Relaxed structures from a DFT study of Na on Sc's site in ScAl7N8 (Cm)

They can include metastable forms and reference structures, such as a clean host or a free molecule. Learned potentials proposed many of the starting structures, and made any amorphous part.

A periodic cell (Al56N64NaSc7, charge -1, atomic moments summing to 0.7 μB), relaxed in r2SCAN:
128
Lattice="-10.0372 -6.3218 -0.0035 10.0372 -6.3218 0.0035 0.0141 -6.3218 10.9645" pbc="T T T"
Al 0.039 -9.494 0.026
N 1.992 -9.478 0.015
Al -5.046 -6.321 0.026
N -3.05 -6.322 0.013
Al 5.044 -6.322 0.035
N 6.976 -6.323 0.017
N 1.991 -3.166 0.016
Al 0.035 -3.144 0.033
Al -2.452 -11.063 0.933
Al 2.558 -11.099 0.931
Al -7.482 -7.866 0.928
Al -2.478 -7.917 0.937
Al 2.545 -7.889 0.943
Al 7.594 -7.906 0.938
Al 2.544 -4.755 0.943
Al -2.476 -4.727 0.937
N -0.615 -10.883 1.036
N -0.588 -7.989 0.986
N -5.576 -7.833 1.001
N 4.424 -7.805 0.997
N -5.574 -4.809 1.001
N 4.424 -4.838 0.997
N -0.587 -4.658 0.988
N -0.612 -1.754 1.034
Al 0.045 -11.06 2.736
Al -9.995 -7.912 2.727
Al -4.975 -7.889 2.748
Al 0.027 -7.925 2.746
Al -4.974 -4.754 2.749
Al 0.027 -4.719 2.747
N -3.086 -11.081 2.757
N 1.954 -11.05 2.759
N -8.084 -7.917 2.756
N -3.067 -7.89 2.762
N 1.938 -7.918 2.757
Al 5.05 -7.881 2.75
N 6.951 -7.886 2.761
N -3.066 -4.755 2.762
Al 5.049 -4.763 2.75
N 1.938 -4.727 2.758
N -5.631 -6.322 3.545
Al -2.433 -12.645 3.649
Al 2.518 -12.645 3.634
Al -2.504 -9.49 3.636
N -0.62 -9.488 3.553
Al 7.535 -9.477 3.64
Al 2.502 -6.322 3.642
N 4.384 -6.322 3.55
N -0.619 -3.16 3.558
N -0.517 -12.645 3.667
Al -7.454 -9.479 3.652
N -5.536 -9.485 3.664
Al 2.583 -9.486 3.656
N 4.501 -9.481 3.668
Al -2.432 -6.322 3.661
N -0.517 -6.323 3.667
Sc 0.005 -15.803 5.484
N -2.946 -12.644 5.478
Al 0.041 -12.643 5.505
N 1.995 -12.643 5.498
Sc 5.024 -12.643 5.483
N -7.961 -9.482 5.48
Al -4.978 -9.483 5.507
N -3.025 -9.485 5.497
Sc 0.004 -9.484 5.482
N 2.075 -9.484 5.483
Al 5.059 -9.482 5.511
N 7.012 -9.481 5.501
N -2.943 -6.322 5.486
Al 0.04 -6.322 5.517
N 1.993 -6.322 5.5
Sc 5.02 -6.322 5.478
Al -2.458 -14.208 6.426
Al 2.56 -14.237 6.427
Al -2.457 -11.08 6.426
Al 7.581 -11.077 6.438
Al -7.477 -11.048 6.429
Al 2.56 -11.049 6.428
Al -2.457 -7.889 6.434
Al 2.559 -7.917 6.433
N -0.575 -14.127 6.468
N -0.574 -11.159 6.467
N -5.592 -10.969 6.463
N 4.442 -10.969 6.47
N -5.595 -7.995 6.466
N 4.445 -7.996 6.467
N -0.573 -7.813 6.472
N -0.573 -4.831 6.471
Al -4.975 -14.241 8.224
N -3.067 -14.242 8.233
Al 0.033 -14.204 8.229
N 1.944 -14.209 8.237
Al -9.986 -11.078 8.243
N -8.082 -11.075 8.233
Al 0.033 -11.081 8.23
N 1.944 -11.078 8.237
Al -4.975 -11.045 8.224
N -3.066 -11.045 8.233
Al 5.053 -11.042 8.232
N 6.954 -11.046 8.241
Al -4.983 -7.922 8.228
N -3.083 -7.92 8.237
Al 0.051 -7.886 8.248
N 1.955 -7.89 8.237
N -0.662 -6.32 8.917
N -0.627 -12.643 9.022
N -5.639 -9.485 9.019
N 4.397 -9.479 9.023
Al -2.428 -15.808 9.139
N -0.511 -15.796 9.142
Al 2.516 -15.809 9.127
N -5.506 -12.643 9.115
Al -2.516 -12.643 9.128
Al 2.586 -12.643 9.14
N 4.499 -12.643 9.144
Al 7.536 -12.644 9.14
Al -2.427 -9.479 9.14
N -0.511 -9.49 9.144
Al 2.514 -9.478 9.129
Al -7.44 -12.643 9.16
Na -9.986 -12.642 10.947
N -2.95 -15.806 10.955
Sc 5.026 -15.794 10.962
N -7.794 -12.642 10.957
Sc -0.002 -12.644 10.958
N 2.07 -12.644 10.96
N -2.949 -9.483 10.954
Sc 5.023 -9.492 10.962

A periodic cell (Al56N64NaSc7, charge +3, atomic moments summing to 0.4 μB), relaxed in r2SCAN:
128
Lattice="-10.0372 -6.3218 -0.0035 10.0372 -6.3218 0.0035 0.0141 -6.3218 10.9645" pbc="T T T"
Sc -4.994 -9.466 0.012
N -2.889 -9.541 0.01
N 1.981 -9.515 0.012
Al -4.969 -6.322 0.038
N -3.013 -6.321 0.021
Sc 0.011 -6.322 0.022
Sc -4.993 -3.177 0.011
N -2.889 -3.102 0.01
N 1.981 -3.128 0.012
Al 4.929 -6.322 0.123
N -8.349 -6.321 0.175
N -0.468 -11.299 0.878
Al -2.491 -11.125 0.939
N -0.546 -8.089 0.935
Al -2.432 -7.941 0.937
Al 2.53 -7.91 0.949
Al 7.546 -7.84 0.942
Al -2.432 -4.702 0.937
Al 2.529 -4.734 0.949
N -0.546 -4.554 0.935
N -0.468 -1.343 0.878
N 0.384 -12.644 0.968
Al 2.531 -11.051 1.003
Al -7.506 -7.913 0.999
N -5.641 -7.79 0.973
N 4.407 -7.847 0.997
N -5.641 -4.853 0.972
N 4.407 -4.797 0.997
Al 0.069 -14.152 2.748
Al -4.993 -11.081 2.749
N -3.074 -11.104 2.73
Al 0.069 -11.135 2.747
Al 0.034 -7.954 2.715
Al -4.994 -7.885 2.741
N -3.082 -7.902 2.727
N 1.933 -7.921 2.748
N 6.963 -7.863 2.733
Al -4.994 -4.759 2.741
N -3.082 -4.743 2.727
Al 0.034 -4.69 2.715
N 1.932 -4.723 2.749
N 1.953 -11.041 2.789
N -8.085 -7.924 2.786
Al 5.044 -7.885 2.753
N -0.636 -9.544 3.452
N -5.633 -6.322 3.539
N 4.388 -6.322 3.535
N -0.636 -3.1 3.452
Al -2.517 -9.501 3.606
Al 7.52 -9.465 3.609
Al -2.448 -6.322 3.622
N -0.525 -6.322 3.604
Al 2.502 -6.322 3.623
Al -2.441 -12.644 3.681
N -0.538 -12.644 3.71
Al 2.526 -12.644 3.658
Al -7.456 -9.494 3.664
N -5.536 -9.49 3.655
Al 2.581 -9.471 3.667
N 4.501 -9.475 3.658
Sc -0.043 -9.505 5.407
Sc 9.994 -9.461 5.41
N -2.951 -12.644 5.498
Al 0.032 -12.644 5.535
N 1.983 -12.644 5.506
Sc 5.003 -12.644 5.474
N -8.007 -9.497 5.476
Al -4.967 -9.501 5.485
N -3.01 -9.491 5.48
N 2.03 -9.469 5.479
Al 5.07 -9.466 5.489
N 7.027 -9.475 5.484
N -2.959 -6.322 5.453
Al 0.045 -6.322 5.453
N 1.988 -6.322 5.485
Sc 5.018 -6.322 5.472
Al 2.531 -14.251 6.404
Al -2.466 -14.207 6.439
Al -7.461 -11.052 6.386
Al -2.465 -11.08 6.439
Al 7.556 -11.086 6.399
Al 2.531 -11.037 6.405
N 4.411 -10.945 6.427
N -5.626 -8.021 6.423
Al -2.481 -7.88 6.396
Al 2.576 -7.914 6.389
N -0.594 -7.801 6.428
N -0.594 -4.843 6.428
N -0.572 -14.144 6.488
N -0.572 -11.144 6.487
N -5.588 -10.975 6.474
N 4.45 -7.991 6.478
Al -9.909 -10.928 8.07
Al -5.052 -8.041 8.15
Al 0.128 -8.036 8.073
Al -5.007 -14.21 8.245
Al 0.059 -14.192 8.232
N 1.978 -14.212 8.248
N -8.076 -11.066 8.222
Al -5.007 -11.077 8.244
Al 0.059 -11.096 8.232
N 1.978 -11.075 8.248
N 6.917 -11.032 8.212
Al 4.984 -10.925 8.154
N -3.119 -7.933 8.209
N 1.961 -7.899 8.225
N -3.086 -14.232 8.261
N -3.086 -11.055 8.261
Al -2.437 -15.813 9.131
N -0.513 -15.842 9.116
Al 2.531 -15.804 9.141
Al -7.583 -12.644 9.138
Al -2.482 -12.643 9.132
N -0.593 -12.644 9.054
Al 2.614 -12.644 9.129
N 4.64 -12.644 9.119
Al 6.673 -12.644 9.095
N -5.644 -9.516 9.052
Al -2.437 -9.474 9.131
Al 2.531 -9.483 9.141
N -0.512 -9.445 9.115
N 4.393 -9.45 9.056
N -5.643 -12.643 9.202
Na 9.174 -12.642 10.068
Al 0.088 -15.901 10.938
N 2.119 -12.643 10.947
Al 0.088 -9.385 10.938
N 6.915 -12.643 10.953

A periodic cell (Al28N32NaSc3, charge +4), relaxed in HSE06:
64
Lattice="-5.0116 6.3218 5.4805 5.0116 6.3218 -5.4805 -5.0257 6.3218 -5.484" pbc="T T T"
Al 0.067 11.167 -8.239
N -0.638 9.591 -7.502
Al -2.484 9.558 -7.331
Al -2.455 12.644 -7.29
N -0.547 12.644 -7.254
Al -2.484 15.73 -7.33
Sc -0.038 9.46 -5.575
Al -4.909 9.379 -5.523
N 2.06 9.417 -5.466
N -2.998 9.48 -5.484
Sc -5.035 12.644 -5.466
N -2.97 12.644 -5.47
N -2.998 15.808 -5.483
Al -4.909 15.909 -5.523
Al -0.043 6.322 -5.356
N -3.337 6.322 -5.319
N -4.648 6.322 -4.566
N -5.467 7.64 -4.649
Al 2.539 7.838 -4.561
N -5.589 10.855 -4.588
N -5.588 14.433 -4.588
N -5.467 17.648 -4.649
N -0.649 7.827 -4.509
Al -2.517 7.926 -4.485
Al -2.481 11.092 -4.533
N -0.571 11.147 -4.481
Al -2.481 14.197 -4.533
Al 0.242 10.674 -2.969
N 1.928 4.775 -2.764
Al -4.945 7.8 -2.759
N 1.928 7.869 -2.764
Al -5.063 10.898 -2.841
Al -5.063 14.39 -2.841
N -3.065 4.712 -2.689
Al 0.014 4.809 -2.742
Al 0.014 7.835 -2.742
N -3.065 7.932 -2.689
N -3.137 11.045 -2.737
N -3.137 14.243 -2.737
N -5.649 9.376 -2.022
N -0.615 6.322 -1.907
Al -3.398 12.644 -1.864
Al -2.456 3.139 -1.82
N -0.523 3.148 -1.835
Al -2.495 6.322 -1.835
Al -2.456 9.505 -1.82
N -0.522 9.496 -1.836
Al -7.518 12.644 -1.838
N -5.49 12.644 -1.835
Na -0.798 12.646 -1.058
Sc -5.049 9.506 -0.095
Al -4.948 6.322 0.035
N -2.996 6.322 0.029
N -2.951 9.549 0.014
N -3.123 12.644 -0.022
Al -2.423 4.694 0.871
Al -2.422 7.95 0.871
Al -2.472 11.128 0.919
N -5.582 7.82 1
Al -7.528 11.041 0.996
N -5.66 11.139 0.971
Al -4.77 8.293 2.511
N -3.013 4.744 2.755
N -3.013 7.9 2.755

A periodic cell (Al28N32NaSc3, charge +3, net moment 1 μB), relaxed in HSE06:
64
Lattice="-5.0116 6.3218 5.4805 5.0116 6.3218 -5.4805 -5.0257 6.3218 -5.484" pbc="T T T"
Al 0.074 11.157 -8.223
N -0.634 9.586 -7.484
Al -2.494 9.541 -7.346
Al -2.456 12.644 -7.298
N -0.546 12.644 -7.264
Al -2.495 15.747 -7.346
Al -4.916 9.372 -5.539
N 2.082 9.407 -5.479
N -3.006 9.472 -5.492
Sc -0.018 9.464 -5.547
N -2.982 12.644 -5.483
N -3.006 15.816 -5.492
Al -4.916 15.916 -5.539
Al -0.045 6.322 -5.368
N -3.323 6.322 -5.305
N -5.459 7.647 -4.618
Al 2.539 7.841 -4.553
N -5.587 10.851 -4.596
Al -2.476 11.09 -4.552
Al -2.476 14.198 -4.552
N -5.587 14.438 -4.597
N -5.459 17.641 -4.618
N -4.635 6.322 -4.546
N -0.649 7.82 -4.513
Al -2.513 7.927 -4.486
N -0.573 11.142 -4.521
Al 0.171 10.932 -2.884
N 1.935 4.776 -2.764
N 1.934 7.868 -2.764
Al -5.072 10.899 -2.84
N -3.145 11.04 -2.757
N -3.145 14.248 -2.757
Al -5.072 14.389 -2.84
N -3.054 4.707 -2.685
Al 0.02 4.772 -2.748
Al -4.938 7.81 -2.743
N -3.054 7.937 -2.685
Al 0.02 7.872 -2.749
N -5.646 9.38 -2.003
N -0.506 3.107 -1.86
N -0.598 6.322 -1.924
N -0.506 9.537 -1.861
Al -7.554 12.644 -1.854
Al -3.379 12.644 -1.883
Al -2.436 3.125 -1.829
Al -2.479 6.322 -1.838
Al -2.436 9.52 -1.829
N -5.482 12.644 -1.842
Na -0.879 12.644 -0.93
Sc -5.03 9.502 -0.067
Al -4.957 6.322 0.019
N -2.992 6.322 0.022
Sc -0.018 6.322 0.011
N -2.93 9.56 0.002
N -3.123 12.644 -0.024
Al -2.428 4.685 0.875
Al -2.428 7.959 0.875
Al -2.473 11.125 0.927
N -5.585 7.824 0.96
Al -7.524 11.039 0.995
N -5.66 11.146 0.968
Al -4.841 8.034 2.596
N -2.991 4.735 2.73
N -2.992 7.91 2.73

A periodic cell (Al28N32NaSc3, charge -1, net moment 1 μB), relaxed in HSE06:
64
Lattice="-5.0116 6.3218 5.4805 5.0116 6.3218 -5.4805 -5.0257 6.3218 -5.484" pbc="T T T"
Al 0.011 11.051 -8.252
N -0.627 9.479 -7.396
Al -2.507 9.494 -7.32
Al -2.436 12.643 -7.307
N -0.525 12.643 -7.29
N 1.935 6.322 -5.464
N -3.032 9.488 -5.468
Sc -0.01 9.485 -5.474
N 2.045 9.491 -5.486
Sc -5.016 12.643 -5.492
N -2.947 12.643 -5.473
N -3.032 15.798 -5.468
Al -0.039 6.322 -5.447
Al -4.999 9.457 -5.432
Al -4.999 15.829 -5.433
Al -2.481 7.866 -4.552
N -0.576 7.837 -4.48
Al 2.58 7.904 -4.543
N -5.635 8.056 -4.467
N -5.6 10.994 -4.507
Al -2.476 11.07 -4.533
N -0.587 11.16 -4.47
Al -2.475 14.216 -4.534
N -5.6 14.293 -4.508
N -5.636 17.23 -4.467
Al -5.002 7.914 -2.771
N -3.081 4.73 -2.727
Al 0.03 4.764 -2.73
N 1.933 4.761 -2.712
N -3.082 7.913 -2.727
Al 0.031 7.878 -2.73
N 1.933 7.881 -2.711
Al -4.997 11.031 -2.746
N -3.089 11.039 -2.727
Al 0.06 11.026 -2.728
N -3.088 14.248 -2.728
Al -4.997 14.256 -2.747
N -0.703 12.643 -2.104
N -0.634 6.321 -1.931
N -5.639 9.487 -1.915
N -5.506 12.644 -1.857
Al -2.447 3.172 -1.824
N -0.524 3.166 -1.815
Al -2.523 6.322 -1.847
Al -7.52 9.471 -1.84
Al -2.447 9.471 -1.824
N -0.525 9.476 -1.816
Al -7.43 12.644 -1.811
Al -2.606 12.644 -1.819
Al -4.981 6.321 0.03
N -3.033 6.321 0.023
Sc -5.02 9.478 0.006
N -2.965 9.475 -0.006
N -7.805 12.644 -0.022
Al -2.452 4.721 0.939
Al -2.452 7.922 0.938
Al -7.493 11.099 0.928
Al -2.433 11.06 0.938
N -5.598 7.804 1.009
N -5.588 11.128 1
N -3.062 4.751 2.757
Al -4.952 7.937 2.753
N -3.062 7.893 2.756
Na -4.971 6.322 5.431

A periodic cell (Al28N32NaSc3, charge -2), relaxed in HSE06:
64
Lattice="-5.0116 6.3218 5.4805 5.0116 6.3218 -5.4805 -5.0257 6.3218 -5.484" pbc="T T T"
Al 0.008 11.042 -8.242
N -0.634 9.467 -7.395
Al -2.52 9.482 -7.324
Al -2.438 12.643 -7.308
N -0.527 12.643 -7.295
Al -2.52 15.804 -7.323
Al -0.042 6.321 -5.455
N 1.922 6.322 -5.466
N -3.041 9.488 -5.467
Sc 0.004 9.471 -5.479
N 2.06 9.486 -5.489
Sc -5.012 12.644 -5.493
N -2.946 12.643 -5.476
N -3.041 15.798 -5.466
Al -5.006 9.449 -5.441
Al -5.006 15.838 -5.44
Al -2.483 7.868 -4.553
N -0.579 7.834 -4.476
Al 2.585 7.894 -4.548
N -5.634 8.062 -4.451
N -5.6 10.995 -4.511
Al -2.461 11.071 -4.533
N -0.578 11.136 -4.513
Al -2.461 14.215 -4.532
N -5.601 14.292 -4.511
N -5.633 17.224 -4.451
Al -5.004 7.923 -2.762
N -3.082 4.727 -2.722
Al 0.03 4.755 -2.728
N 1.933 4.76 -2.714
N -3.082 7.915 -2.723
Al 0.03 7.888 -2.728
N 1.933 7.882 -2.714
Al -4.994 11.043 -2.744
N -3.09 11.039 -2.73
Al 0.014 11.109 -2.718
Al -4.994 14.243 -2.744
N -3.09 14.249 -2.73
N -0.669 12.643 -2.03
N -0.634 6.322 -1.931
N -5.647 9.497 -1.914
N -5.535 12.643 -1.857
Al -2.438 3.162 -1.829
N -0.523 3.162 -1.824
Al -2.522 6.321 -1.847
Al -2.439 9.481 -1.829
N -0.524 9.481 -1.824
Al -7.467 12.643 -1.815
Al -2.487 12.644 -1.825
Al -4.99 6.321 0.03
N -3.034 6.321 0.017
Sc -5.008 9.493 0.002
N -2.953 9.479 -0.009
Na -9.989 12.643 -0.017
N -7.798 12.643 -0.012
Al -2.458 4.722 0.942
Al -2.459 7.922 0.942
Al -7.494 11.097 0.929
Al -2.426 11.071 0.931
N -5.59 7.828 0.968
N -5.591 11.131 1.005
N -3.074 4.749 2.747
N -3.074 7.894 2.747
Al -4.997 7.856 2.762

A periodic cell (Al28N32NaSc3, charge -1, net moment 1 μB), relaxed in HSE06:
64
Lattice="-5.0116 6.3218 5.4805 5.0116 6.3218 -5.4805 -5.0257 6.3218 -5.484" pbc="T T T"
Al 0.016 11.026 -8.243
N -0.628 9.461 -7.4
Al -2.507 9.473 -7.34
Al -2.441 12.632 -7.306
N -0.523 12.628 -7.294
Al -2.531 15.802 -7.324
N -2.799 6.336 -5.485
Al -0.036 6.316 -5.464
N 1.934 6.314 -5.471
Na -4.991 6.359 -5.478
Al -4.954 9.505 -5.509
N -3.029 9.48 -5.472
Sc -0.005 9.486 -5.484
N 2.058 9.475 -5.486
Sc -5.023 12.642 -5.486
N -2.957 12.639 -5.48
N -3.034 15.802 -5.471
Al -5.003 15.843 -5.439
Al -2.444 7.868 -4.552
N -0.55 7.833 -4.479
Al 2.466 7.883 -4.549
N -5.602 10.955 -4.515
Al -2.457 11.077 -4.53
N -0.578 11.143 -4.503
Al -2.465 14.214 -4.539
N -5.602 14.296 -4.511
N -5.634 17.24 -4.451
N -5.674 8.137 -4.405
N -3.075 4.721 -2.722
Al 0.037 4.756 -2.743
N 1.937 4.754 -2.715
Al -4.956 7.888 -2.68
N -3.067 7.903 -2.727
Al 0.027 7.888 -2.718
N 1.934 7.876 -2.713
Al -4.984 11.036 -2.749
N -3.086 11.032 -2.731
Al 0.017 11.115 -2.707
Al -4.99 14.236 -2.746
N -3.087 14.244 -2.734
N -5.649 9.466 -1.956
N -0.665 12.655 -2.019
N -0.62 6.315 -1.929
N -5.533 12.629 -1.861
Al -2.439 3.154 -1.835
N -0.519 3.158 -1.834
Al -2.504 6.305 -1.845
Al -2.428 9.482 -1.826
N -0.519 9.482 -1.822
Al -7.468 12.643 -1.812
Al -2.484 12.643 -1.837
Al -4.983 6.317 0.038
N -3.026 6.313 0.014
Sc -5.021 9.494 -0.01
N -2.964 9.475 -0.015
Al -2.467 4.716 0.945
Al -2.46 7.92 0.938
Al -7.497 11.101 0.927
Al -2.428 11.057 0.932
N -5.59 7.829 0.956
N -5.592 11.134 0.994
N -3.071 4.747 2.75
Al -4.991 7.853 2.746
N -3.071 7.888 2.743

A periodic cell (Al28N32NaSc3, net moment 2 μB), relaxed in HSE06:
64
Lattice="-5.0116 6.3218 5.4805 5.0116 6.3218 -5.4805 -5.0257 6.3218 -5.484" pbc="T T T"
Al 0.059 11.059 -8.167
N -0.634 9.492 -7.434
Al -2.52 9.483 -7.341
Al -2.449 12.644 -7.305
N -0.523 12.643 -7.299
Al -2.521 15.804 -7.341
Na -5.007 6.322 -5.452
N -2.813 6.322 -5.476
Al -0.031 6.322 -5.469
N 1.947 6.321 -5.469
Al -4.954 9.506 -5.502
N -3.024 9.48 -5.477
Sc -0.023 9.488 -5.49
N 2.04 9.481 -5.49
Sc -5.029 12.643 -5.479
N -2.962 12.643 -5.482
Al -4.954 15.78 -5.502
N -3.024 15.807 -5.477
Al -2.452 7.867 -4.55
N -0.556 7.829 -4.489
Al 2.467 7.901 -4.549
N -5.604 10.959 -4.514
Al -2.462 11.079 -4.532
N -0.579 11.148 -4.503
Al -2.462 14.208 -4.532
N -5.603 14.327 -4.515
N -5.672 8.125 -4.415
N -5.672 17.161 -4.415
N -3.066 4.731 -2.724
Al 0.027 4.76 -2.731
N 1.931 4.762 -2.718
Al -4.953 7.906 -2.687
N -3.066 7.911 -2.724
Al 0.027 7.883 -2.731
N 1.93 7.881 -2.719
Al -4.988 11.041 -2.749
N -3.088 11.041 -2.73
Al 0.028 11.103 -2.717
Al -4.988 14.246 -2.749
N -3.088 14.246 -2.731
N -5.646 9.473 -1.954
N -0.664 12.644 -2
N -0.617 6.321 -1.923
N -5.532 12.643 -1.859
Al -2.435 3.153 -1.829
N -0.519 3.16 -1.828
Al -2.497 6.321 -1.839
Al -2.435 9.49 -1.829
N -0.519 9.483 -1.829
Al -7.47 12.644 -1.81
Al -2.5 12.643 -1.838
Al -4.977 6.322 0.046
N -3.022 6.321 0.017
Sc -5.034 9.477 -0.01
N -2.972 9.483 -0.01
Al -2.468 4.717 0.942
Al -2.467 7.925 0.942
Al -7.463 11.099 0.93
Al -2.544 11.063 0.932
N -5.591 7.818 0.977
N -5.568 11.135 0.991
N -3.071 4.75 2.749
N -3.07 7.893 2.749
Al -4.983 7.862 2.763

A periodic cell (Al28N32NaSc3, charge +2), relaxed in HSE06:
64
Lattice="-5.0116 6.3218 5.4805 5.0116 6.3218 -5.4805 -5.0257 6.3218 -5.484" pbc="T T T"
N -1.014 12.005 -9.541
N -1.021 13.277 -9.533
Al 0.055 11.16 -8.053
N -0.612 9.538 -7.493
Al -2.481 9.479 -7.393
Al -2.453 12.643 -7.22
N -0.51 12.642 -7.067
Al -4.814 9.734 -5.688
Al -4.819 15.574 -5.683
N 2.095 9.423 -5.481
N -3 9.462 -5.499
Sc 0.006 9.506 -5.524
N -3 15.826 -5.5
N -3.035 12.643 -5.435
Al 2.254 7.787 -4.585
Al -2.39 7.883 -4.544
N -0.514 7.868 -4.496
N -5.588 10.87 -4.537
Al -2.434 11.095 -4.518
N -0.562 11.122 -4.492
Al -2.437 14.194 -4.521
N -5.589 14.428 -4.535
N -3.087 7.896 -2.75
Al -4.949 11.009 -2.778
N -3.071 11.022 -2.75
Al -4.949 14.281 -2.777
N -3.071 14.266 -2.751
N -3.086 4.747 -2.75
Al 0.032 4.782 -2.749
N 1.935 4.779 -2.7
Al 0.034 7.864 -2.745
N 1.936 7.864 -2.697
Al 0.019 11.116 -2.722
Al -4.958 7.804 -2.57
N -5.624 9.428 -2.015
N -5.531 12.645 -2.005
N -0.69 12.645 -2.01
N -0.521 3.168 -1.856
N -0.607 6.322 -1.905
Al -7.493 9.486 -1.911
N -0.523 9.476 -1.855
Al -7.415 12.642 -1.909
Al -2.524 12.644 -1.858
Al -2.438 3.144 -1.841
Al -2.486 6.321 -1.836
Al -2.439 9.5 -1.841
Na -9.687 12.731 -0.213
Al -5.232 12.644 -0.078
N -3.29 12.643 -0.102
N -2.948 6.323 0.042
Sc -5.009 9.464 -0.045
N -2.919 9.543 -0.002
N -7.58 12.645 -0.043
Sc -0.083 6.328 0.062
Al -4.916 6.322 0.16
Al -2.455 4.674 0.943
Al -2.456 7.972 0.943
Al -7.41 11.086 0.933
Al -2.753 11.178 0.892
N -5.577 7.845 0.984
N -5.531 11.099 0.983
N -3.07 4.741 2.732
Al -4.996 7.852 2.749
N -3.072 7.902 2.733

A periodic cell (Al28N32NaSc3, charge +1, net moment 3 μB), relaxed in HSE06:
64
Lattice="-5.0116 6.3218 5.4805 5.0116 6.3218 -5.4805 -5.0257 6.3218 -5.484" pbc="T T T"
Al 0.066 11.064 -8.162
N -0.628 9.5 -7.427
Al -2.508 9.491 -7.333
Al -2.445 12.643 -7.299
N -0.52 12.643 -7.288
Al -0.02 6.322 -5.46
N 1.964 6.322 -5.471
Al -4.94 9.514 -5.496
N -3.015 9.486 -5.47
Sc -0.027 9.486 -5.486
N 2.041 9.477 -5.485
Sc -5.025 12.643 -5.476
N -2.959 12.643 -5.477
Al -4.941 15.773 -5.495
N -3.015 15.8 -5.471
N -0.576 7.825 -4.491
Al -2.47 7.881 -4.54
Al 2.479 7.908 -4.54
N -5.6 10.956 -4.511
Al -2.468 11.083 -4.53
N -0.581 11.154 -4.48
Al -2.468 14.204 -4.53
N -5.6 14.33 -4.511
N -5.651 8.122 -4.416
N -5.651 17.166 -4.417
N -3.06 4.729 -2.721
Al 0.027 4.77 -2.731
N 1.934 4.762 -2.721
Al -4.945 7.9 -2.681
N -3.06 7.914 -2.721
Al 0.027 7.873 -2.731
N 1.934 7.881 -2.721
Al -4.998 11.031 -2.747
N -3.093 11.041 -2.726
Al 0.072 11.026 -2.745
N -3.092 14.246 -2.726
Al -4.998 14.256 -2.747
N -0.691 12.644 -2.109
N -0.613 6.321 -1.918
Al -7.52 9.474 -1.852
N -5.639 9.465 -1.946
Al -2.437 3.157 -1.823
N -0.515 3.161 -1.822
Al -2.491 6.321 -1.838
Al -2.437 9.486 -1.823
N -0.515 9.482 -1.822
Al -7.459 12.643 -1.829
N -5.533 12.643 -1.848
Al -2.6 12.643 -1.846
Al -4.97 6.321 0.048
N -3.02 6.321 0.019
Sc -5.039 9.479 -0.005
N -2.971 9.487 -0.004
N -7.887 12.643 -0.005
Na -0.062 12.644 -0.028
Al -2.459 4.717 0.935
Al -2.459 7.925 0.935
Al -7.482 11.083 0.94
Al -2.532 11.057 0.94
N -5.593 7.81 1
N -5.588 11.14 0.989
Al -4.94 7.938 2.735
N -3.056 4.748 2.752
N -3.056 7.894 2.752

A periodic cell (Al28N32NaSc3, charge +4), relaxed in DD-RSH-CAM:
64
Lattice="-5.0116 6.3218 5.4805 5.0116 6.3218 -5.4805 -5.0257 6.3218 -5.484" pbc="T T T"
Al 0.069 11.167 -8.234
N -0.639 9.59 -7.504
Al -2.483 9.56 -7.332
Al -2.449 12.644 -7.289
N -0.542 12.644 -7.252
Al -2.483 15.728 -7.332
Sc -0.038 9.455 -5.578
Al -4.906 9.38 -5.525
N 2.062 9.415 -5.468
N -2.998 9.481 -5.484
Sc -5.031 12.644 -5.469
N -2.964 12.644 -5.47
N -2.997 15.808 -5.483
Al -4.906 15.908 -5.526
Al -0.049 6.322 -5.355
N -3.339 6.322 -5.309
N -4.648 6.322 -4.562
N -5.464 7.637 -4.637
Al 2.536 7.835 -4.562
N -5.588 10.855 -4.59
N -5.588 14.433 -4.59
N -5.464 17.651 -4.638
N -0.653 7.824 -4.508
Al -2.521 7.926 -4.482
Al -2.478 11.093 -4.532
N -0.567 11.142 -4.481
Al -2.477 14.195 -4.532
Al 0.244 10.668 -2.971
N 1.927 4.777 -2.764
Al -4.943 7.799 -2.754
N 1.926 7.868 -2.764
Al -5.063 10.892 -2.846
Al -5.063 14.396 -2.846
N -3.066 4.71 -2.688
Al 0.013 4.814 -2.744
Al 0.012 7.83 -2.744
N -3.066 7.933 -2.688
N -3.142 11.046 -2.737
N -3.142 14.242 -2.738
N -5.651 9.376 -2.024
N -0.617 6.322 -1.91
Al -7.522 12.644 -1.853
Al -3.408 12.644 -1.864
Al -2.455 3.138 -1.821
N -0.52 3.148 -1.838
Al -2.494 6.322 -1.837
Al -2.454 9.506 -1.822
N -0.52 9.496 -1.839
N -5.491 12.644 -1.838
Na -0.805 12.645 -1.028
Sc -5.049 9.51 -0.097
Al -4.947 6.322 0.04
N -2.993 6.323 0.027
N -2.949 9.552 0.012
N -3.132 12.644 -0.022
Al -2.419 4.691 0.867
Al -2.419 7.954 0.867
Al -2.475 11.131 0.918
N -5.578 7.824 0.999
Al -7.531 11.041 0.999
N -5.664 11.142 0.972
Al -4.768 8.299 2.509
N -3.015 4.739 2.75
N -3.015 7.905 2.75
